Relaxed structures from a DFT study of a free-standing (100) film of 6 cation layers cut from antipolar orthorhombic (Pbca) HfO2; indexed on a 10.0 × 5.2 × 5.0 Å cell, with 1 HCl taken up on each face per 26 Å² cell

They can include metastable forms, forms that only their symmetry keeps from distorting, and reference structures, such as a clean host or a free molecule. Many lattices were held, and may come from another functional. Learned potentials proposed many of the starting structures, and made any amorphous part.

A film (2 Cl, 2 H, 12 Hf and 24 O atoms), relaxed in r2SCAN+rVV10:
40
Lattice="5.0416 0 0 0 5.2154 0 0 0 30.7" pbc="T T F"
Cl 4.392 1.851 6.991
H 4.285 4.948 7.453
O 2.053 3.554 8.256
O 4.524 4.559 8.307
Hf 3.701 2.833 9.111
Hf 1.25 4.957 9.334
O 2.522 1.242 10.042
O 5.024 1.398 10.155
O 0.001 3.874 10.576
O 2.529 3.948 10.703
Hf 3.812 0.207 11.517
Hf 1.271 2.408 11.51
O 0.662 0.626 12.445
O 3.151 1.934 12.455
O 0.642 3.242 13.253
O 3.193 4.564 13.286
Hf 3.8 2.785 14.203
Hf 1.291 5.015 14.202
O 5.031 1.228 15.109
O 2.504 1.35 15.122
O 2.526 3.836 15.592
O 0.011 3.958 15.579
Hf 3.756 0.177 16.498
Hf 1.224 2.407 16.5
O 1.874 0.635 17.449
O 4.364 1.956 17.415
O 4.406 4.542 18.247
O 1.853 3.234 18.256
Hf 3.745 2.815 19.184
Hf 1.244 5.016 19.191
O 5.028 1.341 19.998
O 2.514 1.267 20.126
O 2.532 4.006 20.546
O 5.034 3.85 20.66
Hf 1.265 2.35 21.368
Hf 3.855 0.226 21.59
O 0.46 0.949 22.446
O 3.031 1.951 22.395
H 3.269 2.336 23.251
Cl 3.162 4.459 23.709

A film (2 Cl, 2 H, 12 Hf and 24 O atoms), relaxed in r2SCAN+rVV10:
40
Lattice="5.0416 0 0 0 5.2154 0 0 0 30.4" pbc="T T F"
Cl 4.398 1.858 6.995
H 4.293 4.956 7.457
O 2.06 3.562 8.261
O 4.532 4.567 8.31
Hf 3.709 2.842 9.115
Hf 1.258 4.965 9.338
O 2.529 1.25 10.046
O 5.032 1.406 10.159
O 0.008 3.883 10.58
O 2.536 3.957 10.708
Hf 3.819 0.215 11.522
Hf 1.279 2.417 11.515
O 0.669 0.635 12.451
O 3.159 1.943 12.458
O 0.65 3.252 13.256
O 3.201 4.573 13.292
Hf 3.81 2.792 14.207
Hf 1.298 5.024 14.208
O 5.04 1.238 15.119
O 2.512 1.361 15.127
O 2.534 3.843 15.597
O 0.02 3.963 15.583
Hf 3.763 0.177 16.504
Hf 1.236 2.412 16.508
O 4.391 1.957 17.434
O 1.878 0.648 17.459
O 4.395 4.554 18.24
O 1.884 3.255 18.266
Hf 3.74 2.789 19.181
Hf 1.266 5.005 19.213
O 5.007 1.304 20.053
O 2.502 1.258 20.155
O 0.026 3.807 20.504
O 2.544 3.95 20.679
Hf 3.911 0.186 21.508
Hf 1.221 2.352 21.498
O 0.427 0.877 22.446
O 2.897 1.636 22.614
H 3.471 2.157 23.214
Cl 4.848 3.621 23.405

A film (2 Cl, 2 H, 12 Hf and 24 O atoms), relaxed in r2SCAN+rVV10:
40
Lattice="5.0416 0 0 0 5.2154 0 0 0 30.1" pbc="T T F"
Cl 2.741 1.01 6.999
H 4.122 4.761 7.192
O 4.694 4.242 7.794
O 2.124 3.482 7.96
Hf 3.681 2.791 8.899
Hf 1.329 4.957 8.907
O 0.006 1.34 9.728
O 2.524 1.197 9.902
O 0.049 3.864 10.251
O 2.586 3.91 10.353
Hf 3.851 0.179 11.225
Hf 1.284 2.395 11.194
O 0.665 0.646 12.142
O 3.197 1.944 12.166
O 0.671 3.255 12.946
O 3.2 4.563 12.973
Hf 3.829 2.783 13.902
Hf 1.313 5.018 13.899
O 0.016 1.235 14.814
O 2.529 1.356 14.823
O 2.552 3.843 15.288
O 0.04 3.964 15.278
Hf 3.781 0.175 16.2
Hf 1.255 2.41 16.202
O 4.41 1.955 17.128
O 1.898 0.648 17.156
O 4.414 4.552 17.936
O 1.904 3.254 17.959
Hf 3.759 2.786 18.876
Hf 1.285 5.003 18.908
O 5.025 1.302 19.748
O 2.52 1.257 19.851
O 0.045 3.804 20.2
O 2.563 3.948 20.373
Hf 3.929 0.184 21.203
Hf 1.24 2.35 21.194
O 0.445 0.874 22.141
O 2.915 1.634 22.309
H 3.49 2.155 22.908
Cl 4.867 3.619 23.101
